Relaxed structures from a DFT study of the etch step (*O)Si(CH3)3 + HF(g) + HF(g) → *OH + HF(g) + SiF(CH3)3(g) (HF breaking the last Si-O back bond, with a second HF as the proton's relay) on α-cristobalite SiO2(101) with 2.4 OSiMe3 and 2.4 OH per nm²

They can include metastable forms and reference structures, such as a clean host or a free molecule. Learned potentials proposed many of the starting structures, and made any amorphous part.

A slab (12 C, 2 F, 50 H, 64 O and 36 Si atoms), relaxed in r2SCAN+rVV10 with the first 40 atoms held:
164
Lattice="12.8567 0 0 -2.0524 12.6918 0 0 0 27.5" pbc="T T F"
H 7.08 2.814 6
H 3.353 5.987 6
H -0.375 9.16 6
H 8.755 12.333 6
H 1.73 0.184 6.474
H 10.859 3.357 6.474
H 7.132 6.53 6.474
H 3.405 9.703 6.474
O 5.86 1.102 7.332
O 2.133 4.275 7.332
O 11.262 7.448 7.332
O 7.535 10.621 7.332
Si 6.589 2.542 7.355
Si 2.862 5.715 7.355
Si -0.866 8.888 7.355
Si 8.264 12.061 7.355
Si 2.254 0.295 7.843
O 9.267 0.518 7.773
Si 11.383 3.467 7.843
O 5.539 3.691 7.773
Si 7.656 6.64 7.843
O 1.812 6.864 7.773
Si 3.929 9.813 7.843
O 10.941 10.037 7.773
O 0 2.816 7.898
O 9.129 5.989 7.898
O 5.402 9.162 7.898
O 1.675 12.335 7.898
Si 5.232 0.017 8.345
O 2.383 1.84 8.29
Si 1.505 3.19 8.345
O 11.512 5.013 8.29
Si 10.634 6.363 8.345
O 7.785 8.186 8.29
Si 6.907 9.536 8.345
O 4.058 11.358 8.29
O 7.806 2.577 8.414
O 4.078 5.75 8.414
O 0.351 8.923 8.414
O 9.481 12.096 8.414
Si 9.102 1.717 8.834
Si 1.65 8.069 8.841
Si 10.78 11.238 8.844
O 10.404 2.674 8.867
Si 5.379 4.89 8.852
O 6.681 5.849 8.864
O 2.957 9.018 8.865
O -0.773 12.193 8.865
O 5.277 0.66 9.826
O 1.514 3.811 9.842
O 10.648 6.992 9.837
O 6.93 10.162 9.841
O 8.888 1.059 10.287
O 5.225 4.288 10.342
O 1.44 7.499 10.333
O 10.599 10.626 10.326
O 2.176 11.436 11.248
Si 4.86 0.23 11.324
O 0.426 1.942 11.305
O 9.575 5.137 11.331
O 5.925 8.267 11.326
Si 1.092 3.409 11.354
Si 10.258 6.599 11.352
Si 6.531 9.761 11.353
O 11.115 0.499 11.644
Si 9.634 1.125 11.713
O 3.664 6.975 11.654
O -0.052 10.104 11.721
O 7.381 3.772 11.839
Si 5.866 4.342 11.828
Si 2.164 7.552 11.774
Si -1.545 10.71 11.775
O 3.741 1.238 11.9
O 0.023 4.461 11.952
O 9.167 7.634 11.952
O 5.435 10.779 11.963
O 9.767 2.666 12.174
O 6.148 0.301 12.292
Si 12.557 0.879 12.29
O 2.392 3.453 12.307
Si 8.91 4.022 12.288
O 11.561 6.675 12.291
Si 5.119 7.254 12.302
O 7.832 9.859 12.311
Si 1.426 10.445 12.289
O -1.445 12.228 12.307
O 5.921 5.858 12.384
O 2.251 9.057 12.374
O 8.752 0.294 12.769
O 4.968 3.417 12.792
O 1.312 6.634 12.779
Si 9.063 8.971 12.845
O 10.424 9.824 12.794
Si 3.608 2.541 12.853
Si -0.064 5.791 12.867
Si 5.334 12.125 12.863
O 12.466 1.393 13.805
O 5.024 7.845 13.809
O 1.407 11.083 13.782
O 9.067 4.405 13.865
H 4.567 8.683 13.933
H 1.038 11.966 13.89
H 11.784 1.991 14.155
H 8.556 5.128 14.291
O 3.323 2.041 14.355
O -0.31 5.45 14.414
O 8.787 8.533 14.398
O 5.113 11.757 14.408
H 0.186 8.444 14.536
H 7.393 2.077 14.56
H 10 3.467 14.685
H 8.183 7.19 14.689
H 11.295 8.356 14.737
H 8.81 11.659 14.691
H 5.665 1.818 14.804
H 3.438 5.101 14.942
F 7.809 6.339 14.994
F 10.566 2.815 15.117
C -0.612 8.173 15.234
H 10.359 10.981 15.201
C 6.641 1.731 15.276
H 0.659 3.497 15.346
H 6.153 9.973 15.391
H 4.928 4.321 15.465
C 9.313 11.109 15.491
C 3.874 4.462 15.715
Si 3.017 2.809 15.813
Si -0.375 6.405 15.781
Si 8.544 9.454 15.82
Si 5.01 12.687 15.796
H 9.448 0.59 16.046
H 0.776 1.864 15.985
H 6.387 8.347 16.04
H 6.678 2.417 16.126
C 1.182 2.874 16.07
H 2.051 6.745 16.106
H -0.528 8.862 16.079
C 6.716 9.386 16.115
H 10.14 5.789 16.323
H 2.793 11.734 16.321
H 9.289 11.738 16.382
C 8.687 0.14 16.688
H 3.823 5.008 16.658
C 1.227 6.382 16.723
C 11.114 5.675 16.804
C 3.755 11.791 16.834
H 11.299 4.604 16.916
H 4.103 10.767 16.994
H 0.948 3.241 17.073
H 1.494 5.399 17.106
H 6.467 9.743 17.117
H 7.018 11.896 17.089
H 3.286 0.785 17.214
H 4.788 1.715 17.204
C 3.703 1.794 17.212
H 10.434 8.509 17.163
C 9.354 8.598 17.252
H 8.934 7.603 17.406
H 8.538 0.825 17.53
H 1.132 7.06 17.576
H 11.054 6.121 17.799
H 3.601 12.251 17.811
H 3.409 2.268 18.153
H 9.141 9.185 18.15

A slab (12 C, 2 F, 50 H, 64 O and 36 Si atoms), relaxed in r2SCAN+rVV10 with the first 40 atoms held:
164
Lattice="12.8567 0 0 -2.0524 12.6918 0 0 0 27.5" pbc="T T F"
H 7.08 2.814 6
H 3.353 5.987 6
H -0.375 9.16 6
H 8.755 12.333 6
H 1.73 0.184 6.474
H 10.859 3.357 6.474
H 7.132 6.53 6.474
H 3.405 9.703 6.474
O 5.86 1.102 7.332
O 2.133 4.275 7.332
O 11.262 7.448 7.332
O 7.535 10.621 7.332
Si 6.589 2.542 7.355
Si 2.862 5.715 7.355
Si -0.866 8.888 7.355
Si 8.264 12.061 7.355
Si 2.254 0.295 7.843
O 9.267 0.518 7.773
Si 11.383 3.467 7.843
O 5.539 3.691 7.773
Si 7.656 6.64 7.843
O 1.812 6.864 7.773
Si 3.929 9.813 7.843
O 10.941 10.037 7.773
O 0 2.816 7.898
O 9.129 5.989 7.898
O 5.402 9.162 7.898
O 1.675 12.335 7.898
Si 5.232 0.017 8.345
O 2.383 1.84 8.29
Si 1.505 3.19 8.345
O 11.512 5.013 8.29
Si 10.634 6.363 8.345
O 7.785 8.186 8.29
Si 6.907 9.536 8.345
O 4.058 11.358 8.29
O 7.806 2.577 8.414
O 4.078 5.75 8.414
O 0.351 8.923 8.414
O 9.481 12.096 8.414
Si 9.103 1.723 8.837
Si 5.376 4.889 8.84
Si 1.651 8.068 8.844
O 10.41 2.671 8.865
O 6.677 5.849 8.868
O 2.958 9.017 8.865
Si 10.779 11.237 8.85
O -0.773 12.191 8.865
O 5.266 0.647 9.831
O 1.544 3.814 9.838
O 10.67 6.981 9.84
O 6.912 10.158 9.844
O 8.875 1.134 10.317
O 5.178 4.256 10.31
O 1.468 7.486 10.338
O 10.588 10.642 10.338
Si 4.857 0.211 11.329
O 0.487 1.9 11.268
Si 1.122 3.383 11.337
O 9.568 5.088 11.26
Si 10.236 6.556 11.339
O 5.869 8.281 11.332
O 2.176 11.415 11.271
Si 6.522 9.764 11.359
O 11.101 0.584 11.613
Si 9.614 1.188 11.749
O 7.372 3.708 11.732
O -0.08 10.134 11.749
Si 5.868 4.28 11.768
O 3.639 6.959 11.776
Si 2.129 7.539 11.809
Si -1.592 10.692 11.808
O 3.733 1.214 11.911
O 0.019 4.406 11.921
O 9.144 7.6 11.908
O 5.428 10.77 11.989
O 6.151 0.299 12.285
Si 12.55 0.897 12.261
O 9.719 2.697 12.326
O 2.4 3.436 12.319
Si 8.852 4.065 12.295
O 5.955 5.813 12.294
O 11.518 6.593 12.318
Si 5.145 7.197 12.271
O 7.819 9.816 12.31
Si 1.403 10.444 12.315
O 2.202 9.041 12.402
O -1.537 12.205 12.381
O 8.76 0.281 12.763
O 4.978 3.395 12.77
O 1.259 6.606 12.782
O 10.397 9.765 12.799
Si 3.619 2.52 12.86
Si -0.092 5.719 12.862
Si 9.033 8.9 12.865
Si 5.334 12.13 12.872
O 12.427 1.499 13.759
O 8.845 4.657 13.797
O 1.403 11.072 13.81
H 12.004 2.355 13.878
O 5.225 7.65 13.859
H 1.056 11.962 13.937
H 8.187 5.305 14.081
H 4.977 8.537 14.142
O 3.359 2.038 14.371
H 7.47 2.168 14.414
O -0.289 5.274 14.39
O 8.728 8.438 14.371
O 5.114 11.799 14.426
H 6.182 6.789 14.684
H -0.054 8.25 14.701
H 5.768 1.896 14.792
H 3.099 5.139 14.799
H 11.058 8.013 14.816
F 6.813 6.188 15.124
H 9.174 11.415 15.143
C 6.777 1.84 15.195
H 4.72 4.518 15.153
C -0.859 7.887 15.349
H 6.237 10.014 15.372
H 0.64 3.338 15.456
C 3.697 4.588 15.531
H 9.67 0.56 15.626
H 10.571 10.467 15.642
Si 7.241 0.13 15.756
Si 3.053 2.859 15.803
Si -0.51 6.119 15.817
Si 8.525 9.128 15.876
C 9.531 10.696 15.885
H 0.914 1.687 16.008
H 6.864 2.561 16.013
C 1.231 2.725 16.136
H 10.079 5.18 16.129
H -0.869 8.535 16.228
H 6.187 8.456 16.247
C 6.705 9.414 16.154
H 1.837 6.708 16.333
C 8.975 0.26 16.415
H 3.725 5.163 16.457
H 6.559 5.286 16.522
H 3.034 11.954 16.574
C 11.01 5.181 16.7
H 11.333 4.141 16.801
C 1.033 6.187 16.855
H 9.513 11.192 16.857
H 7.299 12.038 16.869
C 4.039 12.045 16.991
H 8.569 6.992 17.123
H 6.556 9.938 17.101
H 8.993 1.045 17.177
C 3.926 2.053 17.227
H 5.01 2.11 17.164
H 0.998 3.021 17.161
H 1.403 5.216 17.178
C 9.06 7.963 17.218
H 4.387 11.039 17.237
H 3.633 1.007 17.34
F 6.523 4.774 17.304
H 10.133 7.8 17.258
H 10.804 5.563 17.7
H 0.798 6.768 17.753
H 3.975 12.617 17.918
H 3.625 2.576 18.14
H 8.752 8.388 18.179

A slab (9 C, 40 H, 64 O and 35 Si atoms), relaxed in r2SCAN+rVV10 with the first 40 atoms held:
148
Lattice="12.8567 0 0 -2.0524 12.6918 0 0 0 27.5" pbc="T T F"
H 7.08 2.814 6
H 3.353 5.987 6
H -0.375 9.16 6
H 8.755 12.333 6
H 1.73 0.184 6.474
H 10.859 3.357 6.474
H 7.132 6.53 6.474
H 3.405 9.703 6.474
O 5.86 1.102 7.332
O 2.133 4.275 7.332
O 11.262 7.448 7.332
O 7.535 10.621 7.332
Si 6.589 2.542 7.355
Si 2.862 5.715 7.355
Si -0.866 8.888 7.355
Si 8.264 12.061 7.355
Si 2.254 0.295 7.843
O 9.267 0.518 7.773
Si 11.383 3.467 7.843
O 5.539 3.691 7.773
Si 7.656 6.64 7.843
O 1.812 6.864 7.773
Si 3.929 9.813 7.843
O 10.941 10.037 7.773
O 0 2.816 7.898
O 9.129 5.989 7.898
O 5.402 9.162 7.898
O 1.675 12.335 7.898
Si 5.232 0.017 8.345
O 2.383 1.84 8.29
Si 1.505 3.19 8.345
O 11.512 5.013 8.29
Si 10.634 6.363 8.345
O 7.785 8.186 8.29
Si 6.907 9.536 8.345
O 4.058 11.358 8.29
O 7.806 2.577 8.414
O 4.078 5.75 8.414
O 0.351 8.923 8.414
O 9.481 12.096 8.414
Si 9.103 1.723 8.842
Si 5.376 4.893 8.85
Si 1.652 8.068 8.849
O 10.41 2.672 8.865
O 6.681 5.845 8.865
O 2.955 9.021 8.864
Si 10.775 11.236 8.858
O -0.774 12.187 8.865
O 5.299 0.613 9.843
O 1.521 3.795 9.846
O 10.697 6.978 9.832
O 6.924 10.18 9.822
O 8.869 1.164 10.332
O 5.158 4.334 10.348
O 1.467 7.504 10.35
O 10.54 10.676 10.357
O 5.567 8.441 11.242
Si 4.663 0.336 11.297
O 0.184 2.07 11.311
Si 0.942 3.501 11.324
O 9.296 5.27 11.261
Si 10.076 6.688 11.287
Si 6.314 9.879 11.278
O 1.797 11.629 11.262
O 3.651 1.546 11.627
O 9.031 7.872 11.621
O -0.098 4.666 11.74
O 5.266 11.031 11.693
Si 9.435 1.314 11.835
O 10.898 0.646 11.922
Si 5.722 4.471 11.858
Si 1.991 7.676 11.87
Si 11.084 10.789 11.88
O 7.196 3.827 11.955
O 3.47 7.048 12.041
O -0.292 10.156 11.96
O 9.571 2.854 12.317
O 5.848 6.023 12.316
O 2.095 9.223 12.33
O 5.807 0.31 12.442
Si 12.405 1.022 12.376
O 2.136 3.518 12.415
Si 8.713 4.224 12.355
O 11.241 6.689 12.404
Si 5.01 7.401 12.356
O 7.509 9.894 12.363
Si 1.217 10.581 12.359
O -1.67 12.329 12.37
O 8.418 0.524 12.802
Si 3.458 2.661 12.782
O 4.723 3.672 12.842
Si -0.286 5.858 12.821
O 0.978 6.869 12.825
Si 8.797 9 12.757
Si 5.11 12.197 12.811
O 10.098 9.949 12.859
O 5.269 8.034 13.844
O 12.472 1.619 13.881
O 8.836 4.831 13.855
O 1.325 11.198 13.853
H 12.211 2.533 14.034
H 8.669 5.77 13.997
H 4.861 8.886 14.038
H 1.151 12.137 13.982
O 3.285 1.885 14.177
O 8.471 8.245 14.168
O -0.444 5.232 14.294
O 5.038 11.539 14.279
H 7.524 8.195 14.359
H 8.09 12.024 14.672
H -0.828 8.262 14.957
H 10.464 7.524 15.302
H 8.117 1.607 15.373
H 7.849 10.416 15.364
C 7.657 11.48 15.514
C 11.495 7.604 15.649
H 1.781 6.807 15.711
Si 5.846 11.858 15.71
Si 3.307 2.094 15.826
H 1.157 3.283 15.786
H 5.462 3.323 15.819
H 4.099 4.436 15.779
Si -0.527 5.951 15.804
H 4.74 0.081 15.976
C 7.687 0.965 16.145
H 0.925 1.595 16.218
C 4.461 3.502 16.218
H 6.64 1.24 16.27
C 1.57 2.461 16.374
H 10.354 4.636 16.437
C 1.208 6.217 16.432
H 8.2 11.783 16.414
C 3.887 0.473 16.534
H 1.045 12.411 16.49
H 1.747 5.286 16.611
H 11.477 8.106 16.621
H 5.208 9.686 16.707
H 11.832 3.803 16.929
C 11.35 4.781 16.863
C 5.061 10.737 16.97
H 3.986 10.915 17.045
H 8.201 1.191 17.083
H 4.548 3.654 17.296
H 1.527 2.743 17.429
H 1.187 6.775 17.371
H 4.187 0.576 17.58
H 11.232 5.164 17.879
H 5.499 10.891 17.959

A slab (9 C, 40 H, 64 O and 35 Si atoms), relaxed in r2SCAN+rVV10 with the first 40 atoms held:
148
Lattice="12.8567 0 0 -2.0524 12.6918 0 0 0 27.5" pbc="T T F"
H 7.08 2.814 6
H 3.353 5.987 6
H -0.375 9.16 6
H 8.755 12.333 6
H 1.73 0.184 6.474
H 10.859 3.357 6.474
H 7.132 6.53 6.474
H 3.405 9.703 6.474
O 5.86 1.102 7.332
O 2.133 4.275 7.332
O 11.262 7.448 7.332
O 7.535 10.621 7.332
Si 6.589 2.542 7.355
Si 2.862 5.715 7.355
Si -0.866 8.888 7.355
Si 8.264 12.061 7.355
Si 2.254 0.295 7.843
O 9.267 0.518 7.773
Si 11.383 3.467 7.843
O 5.539 3.691 7.773
Si 7.656 6.64 7.843
O 1.812 6.864 7.773
Si 3.929 9.813 7.843
O 10.941 10.037 7.773
O 0 2.816 7.898
O 9.129 5.989 7.898
O 5.402 9.162 7.898
O 1.675 12.335 7.898
Si 5.232 0.017 8.345
O 2.383 1.84 8.29
Si 1.505 3.19 8.345
O 11.512 5.013 8.29
Si 10.634 6.363 8.345
O 7.785 8.186 8.29
Si 6.907 9.536 8.345
O 4.058 11.358 8.29
O 7.806 2.577 8.414
O 4.078 5.75 8.414
O 0.351 8.923 8.414
O 9.481 12.096 8.414
Si 9.103 1.723 8.842
Si 1.652 8.068 8.849
O 10.411 2.671 8.866
Si 5.376 4.893 8.851
O 6.682 5.844 8.865
O 2.956 9.02 8.864
Si 10.775 11.236 8.857
O -0.774 12.187 8.865
O 5.291 0.614 9.844
O 1.522 3.795 9.848
O 10.687 6.98 9.832
O 6.945 10.177 9.82
O 8.859 1.164 10.331
O 1.465 7.505 10.349
O 5.158 4.336 10.35
O 10.547 10.673 10.356
O 5.595 8.416 11.224
Si 4.672 0.322 11.303
O 0.206 2.055 11.306
Si 0.955 3.49 11.329
O 9.323 5.248 11.268
Si 10.084 6.677 11.293
Si 6.328 9.86 11.268
O 1.811 11.613 11.265
O 3.658 1.521 11.664
O 9.028 7.844 11.654
O 5.263 11.004 11.658
Si 9.438 1.293 11.83
O -0.092 4.642 11.764
O 10.907 0.636 11.887
O 7.205 3.823 11.94
Si 5.73 4.464 11.858
Si 2.002 7.667 11.866
Si 11.091 10.781 11.88
O 3.484 7.043 12.017
O -0.284 10.15 11.963
O 9.567 2.827 12.332
O 5.854 6.013 12.329
Si 5.022 7.394 12.347
O 2.101 9.211 12.339
O 5.83 0.293 12.435
Si 12.407 1.01 12.362
O 2.152 3.509 12.416
Si 8.721 4.206 12.356
O 11.264 6.688 12.394
O 7.514 9.887 12.363
Si 1.226 10.571 12.365
O -1.665 12.32 12.374
O 8.44 0.476 12.795
Si 3.471 2.653 12.803
O 4.739 3.659 12.845
Si -0.273 5.852 12.826
O 1.002 6.848 12.823
Si 8.8 8.995 12.769
Si 5.124 12.158 12.787
O 10.106 9.939 12.854
O 5.265 8.045 13.829
O 12.444 1.609 13.868
O 8.838 4.814 13.856
O 1.335 11.19 13.858
H 12.175 2.522 14.016
H 8.647 5.748 13.999
H 4.884 8.916 14.001
H 1.156 12.128 13.989
O 3.296 1.906 14.215
O 8.476 8.274 14.198
O 5.055 11.461 14.237
O -0.442 5.257 14.311
H 7.53 8.233 14.394
H -0.717 8.307 14.846
H 8.048 12.073 14.808
H 10.543 7.667 15.244
H 6.56 1.362 15.472
H 8.298 1.634 15.461
C 11.581 7.711 15.575
H 7.794 10.499 15.571
H 1.034 3.326 15.682
H 3.998 4.526 15.707
C 7.572 11.566 15.65
Si 5.745 11.911 15.695
Si -0.521 6.026 15.797
H 1.81 6.819 15.754
C 7.502 1.05 15.93
Si 3.213 2.184 15.854
H 5.352 3.434 15.986
H 0.825 1.642 16.15
H 4.765 0.309 16.322
C 1.444 2.528 16.305
C 4.312 3.633 16.253
H 10.296 4.805 16.419
C 1.209 6.235 16.457
H -1.253 8.258 16.521
H 1.035 12.484 16.475
H 1.72 5.288 16.631
H 8.049 11.931 16.565
C 3.779 0.614 16.675
H 5.124 9.801 16.804
C 11.283 4.932 16.869
H 7.464 1.326 16.986
H 11.729 3.941 16.984
C 4.905 10.859 16.977
H 3.82 10.98 16.958
H 4.278 3.87 17.32
H 1.358 2.834 17.351
H 1.188 6.782 17.403
H 3.836 0.74 17.76
H 11.15 5.357 17.866
H 5.256 11.106 17.981

A slab (9 C, 40 H, 64 O and 35 Si atoms), relaxed in r2SCAN+rVV10 with the first 40 atoms held:
148
Lattice="12.8567 0 0 -2.0524 12.6918 0 0 0 27.5" pbc="T T F"
H 7.08 2.814 6
H 3.353 5.987 6
H -0.375 9.16 6
H 8.755 12.333 6
H 1.73 0.184 6.474
H 10.859 3.357 6.474
H 7.132 6.53 6.474
H 3.405 9.703 6.474
O 5.86 1.102 7.332
O 2.133 4.275 7.332
O 11.262 7.448 7.332
O 7.535 10.621 7.332
Si 6.589 2.542 7.355
Si 2.862 5.715 7.355
Si -0.866 8.888 7.355
Si 8.264 12.061 7.355
Si 2.254 0.295 7.843
O 9.267 0.518 7.773
Si 11.383 3.467 7.843
O 5.539 3.691 7.773
Si 7.656 6.64 7.843
O 1.812 6.864 7.773
Si 3.929 9.813 7.843
O 10.941 10.037 7.773
O 0 2.816 7.898
O 9.129 5.989 7.898
O 5.402 9.162 7.898
O 1.675 12.335 7.898
Si 5.232 0.017 8.345
O 2.383 1.84 8.29
Si 1.505 3.19 8.345
O 11.512 5.013 8.29
Si 10.634 6.363 8.345
O 7.785 8.186 8.29
Si 6.907 9.536 8.345
O 4.058 11.358 8.29
O 7.806 2.577 8.414
O 4.078 5.75 8.414
O 0.351 8.923 8.414
O 9.481 12.096 8.414
Si 9.103 1.721 8.841
Si 1.65 8.069 8.845
O 10.409 2.672 8.866
Si 5.378 4.892 8.854
O 6.682 5.847 8.864
O 2.955 9.019 8.865
Si 10.776 11.238 8.852
O -0.774 12.189 8.865
O 5.302 0.62 9.839
O 1.51 3.802 9.847
O 10.68 6.989 9.829
O 6.937 10.162 9.831
O 8.872 1.137 10.323
O 1.44 7.505 10.341
O 10.549 10.67 10.345
O 5.189 4.327 10.355
O 9.309 5.25 11.237
Si 4.68 0.334 11.297
O 0.18 2.069 11.3
Si 0.94 3.497 11.327
Si 10.053 6.687 11.281
O 5.562 8.446 11.264
Si 6.336 9.869 11.295
O 1.832 11.617 11.262
O 3.655 1.532 11.635
O 9.005 7.856 11.646
O 5.3 11.041 11.693
Si 9.454 1.29 11.819
O -0.106 4.646 11.78
O 10.914 0.615 11.908
Si 5.727 4.477 11.877
Si 1.991 7.665 11.851
O -0.267 10.149 11.929
Si -1.745 10.789 11.858
O 7.203 3.84 12.024
O 3.46 7.014 11.979
O 9.607 2.842 12.254
Si 8.74 4.206 12.341
O 5.833 6.027 12.326
O 2.111 9.206 12.326
Si 1.239 10.569 12.349
O -1.629 12.331 12.34
O 5.833 0.322 12.433
Si 12.419 1.004 12.358
O 2.137 3.507 12.412
O 11.228 6.684 12.391
Si 4.983 7.398 12.358
O 7.522 9.869 12.39
O 8.439 0.53 12.813
Si 3.46 2.652 12.785
O 4.721 3.665 12.844
Si -0.295 5.872 12.818
O 0.978 6.864 12.817
Si 8.833 9.003 12.781
O 10.124 9.968 12.837
Si 5.129 12.201 12.812
O 8.831 4.85 13.832
O 1.33 11.179 13.847
O 12.483 1.587 13.87
O 5.154 8.007 13.857
H 12.24 2.504 14.028
H 4.847 8.906 14.024
H 1.139 12.114 13.978
O 3.277 1.884 14.182
H 9.705 5.087 14.161
O 8.67 8.334 14.25
O -0.504 5.316 14.323
H 7.956 7.697 14.349
O 5.026 11.537 14.273
H -0.443 8.434 14.831
H 8.066 11.984 14.755
H 10.799 7.869 15.261
H 2.051 6.664 15.384
H 7.778 10.346 15.352
H 8.106 1.554 15.468
C -1.011 7.864 15.571
C 7.608 11.404 15.56
Si 5.802 11.801 15.731
Si 3.29 2.087 15.831
H 1.151 3.312 15.775
H 5.475 3.253 15.841
H 4.149 4.408 15.8
Si -0.329 6.149 15.776
H 4.681 0.045 16.002
C 7.646 0.897 16.211
H 0.9 1.63 16.224
C 4.478 3.461 16.236
C 1.477 6.253 16.218
H 6.597 1.18 16.304
C 1.556 2.49 16.37
C 3.821 0.449 16.54
H 1.911 5.29 16.488
H -0.943 8.409 16.517
H 8.139 11.647 16.484
H 0.966 12.402 16.471
H 5.107 9.611 16.642
H 10.494 5.136 16.761
C 4.967 10.655 16.936
C 11.556 5.162 17.017
H 3.893 10.847 16.99
H 11.915 4.132 17.072
H 1.612 6.927 17.07
H 8.129 1.097 17.171
H 4.567 3.606 17.316
H 1.517 2.783 17.422
H 4.096 0.539 17.594
H 5.381 10.77 17.941
H 11.64 5.598 18.015

A slab (9 C, 40 H, 64 O and 35 Si atoms), relaxed in r2SCAN+rVV10 with the first 40 atoms held:
148
Lattice="12.8567 0 0 -2.0524 12.6918 0 0 0 27.5" pbc="T T F"
H 7.08 2.814 6
H 3.353 5.987 6
H -0.375 9.16 6
H 8.755 12.333 6
H 1.73 0.184 6.474
H 10.859 3.357 6.474
H 7.132 6.53 6.474
H 3.405 9.703 6.474
O 5.86 1.102 7.332
O 2.133 4.275 7.332
O 11.262 7.448 7.332
O 7.535 10.621 7.332
Si 6.589 2.542 7.355
Si 2.862 5.715 7.355
Si -0.866 8.888 7.355
Si 8.264 12.061 7.355
Si 2.254 0.295 7.843
O 9.267 0.518 7.773
Si 11.383 3.467 7.843
O 5.539 3.691 7.773
Si 7.656 6.64 7.843
O 1.812 6.864 7.773
Si 3.929 9.813 7.843
O 10.941 10.037 7.773
O 0 2.816 7.898
O 9.129 5.989 7.898
O 5.402 9.162 7.898
O 1.675 12.335 7.898
Si 5.232 0.017 8.345
O 2.383 1.84 8.29
Si 1.505 3.19 8.345
O 11.512 5.013 8.29
Si 10.634 6.363 8.345
O 7.785 8.186 8.29
Si 6.907 9.536 8.345
O 4.058 11.358 8.29
O 7.806 2.577 8.414
O 4.078 5.75 8.414
O 0.351 8.923 8.414
O 9.481 12.096 8.414
Si 9.103 1.723 8.841
Si 1.652 8.069 8.848
O 10.41 2.671 8.866
Si 5.376 4.893 8.851
O 6.682 5.844 8.865
O 2.956 9.021 8.864
Si 10.775 11.236 8.858
O -0.774 12.187 8.865
O 5.292 0.615 9.843
O 1.518 3.796 9.847
O 10.689 6.977 9.833
O 6.943 10.178 9.82
O 8.859 1.162 10.33
O 1.467 7.506 10.349
O 5.158 4.337 10.351
O 10.548 10.672 10.357
O 5.589 8.423 11.228
Si 4.667 0.328 11.3
O 0.194 2.065 11.31
Si 0.949 3.497 11.329
O 9.314 5.258 11.274
Si 10.08 6.683 11.293
Si 6.325 9.866 11.269
O 1.802 11.622 11.261
O 9.029 7.858 11.642
O 3.655 1.532 11.654
O 5.262 11.014 11.656
Si 9.434 1.296 11.83
O -0.094 4.654 11.762
O 10.902 0.636 11.892
O 7.202 3.825 11.946
Si 5.727 4.468 11.86
Si 2.001 7.674 11.866
Si 11.089 10.786 11.881
O 3.481 7.048 12.026
O -0.287 10.154 11.97
O 9.566 2.832 12.327
O 5.852 6.017 12.328
O 2.101 9.22 12.333
O 5.821 0.297 12.436
Si 12.402 1.014 12.364
O 2.146 3.515 12.415
Si 8.718 4.209 12.36
O 11.256 6.695 12.398
Si 5.02 7.398 12.35
O 7.51 9.892 12.364
Si 1.224 10.578 12.363
O -1.666 12.327 12.369
O 8.43 0.486 12.796
Si 3.465 2.658 12.797
O 4.734 3.664 12.846
Si -0.277 5.861 12.827
O 0.994 6.862 12.823
Si 8.798 9 12.766
Si 5.116 12.165 12.788
O 10.101 9.948 12.857
O 5.269 8.048 13.832
O 12.441 1.609 13.871
O 8.836 4.809 13.862
O 1.339 11.199 13.856
H 12.162 2.518 14.022
H 8.666 5.747 14.007
H 4.89 8.919 14.005
H 1.167 12.138 13.986
O 3.288 1.904 14.205
O 8.476 8.267 14.189
O 5.047 11.465 14.237
O -0.442 5.267 14.313
H 7.53 8.217 14.381
H -0.715 8.316 14.841
H 8.046 12.018 14.805
H 10.55 7.683 15.263
H 8.306 1.603 15.448
H 6.568 1.348 15.564
C 11.592 7.725 15.58
H 7.774 10.443 15.556
C 7.566 11.511 15.646
H 1.041 3.333 15.671
H 4.007 4.509 15.727
H 1.82 6.83 15.748
Si 5.745 11.887 15.698
Si 3.208 2.172 15.846
Si -0.512 6.038 15.798
C 7.533 1.025 15.96
H 5.359 3.407 15.972
H 0.815 1.657 16.159
H 4.722 0.255 16.258
C 1.444 2.537 16.301
C 4.323 3.605 16.255
H 10.312 4.81 16.426
C 1.221 6.244 16.449
H -1.228 8.276 16.524
H 0.985 12.475 16.476
C 3.759 0.587 16.649
H 1.731 5.295 16.617
H 8.051 11.863 16.561
H 5.076 9.774 16.774
C 11.296 4.949 16.879
H 7.562 1.291 17.02
H 11.749 3.963 17.008
C 4.886 10.834 16.967
H 3.805 10.985 16.954
H 1.365 2.856 17.343
H 4.303 3.825 17.326
H 1.203 6.784 17.399
H 3.863 0.709 17.73
H 11.156 5.386 17.87
H 5.246 11.053 17.974

A molecule (3 C, 1 F, 9 H and 1 Si atoms), relaxed in r2SCAN+rVV10:
14
pbc="F F F"
Si 0.144 -0.272 -0.298
C 1.296 1.184 -0.291
H 1.334 1.656 -1.274
H 0.973 1.94 0.429
H 2.311 0.883 -0.024
C 0.166 -1.177 1.324
H 1.176 -1.507 1.576
H -0.189 -0.54 2.137
H -0.475 -2.06 1.289
C -1.58 0.219 -0.785
H -2.232 -0.654 -0.857
H -2.017 0.901 -0.053
H -1.587 0.722 -1.754
F 0.68 -1.296 -1.419
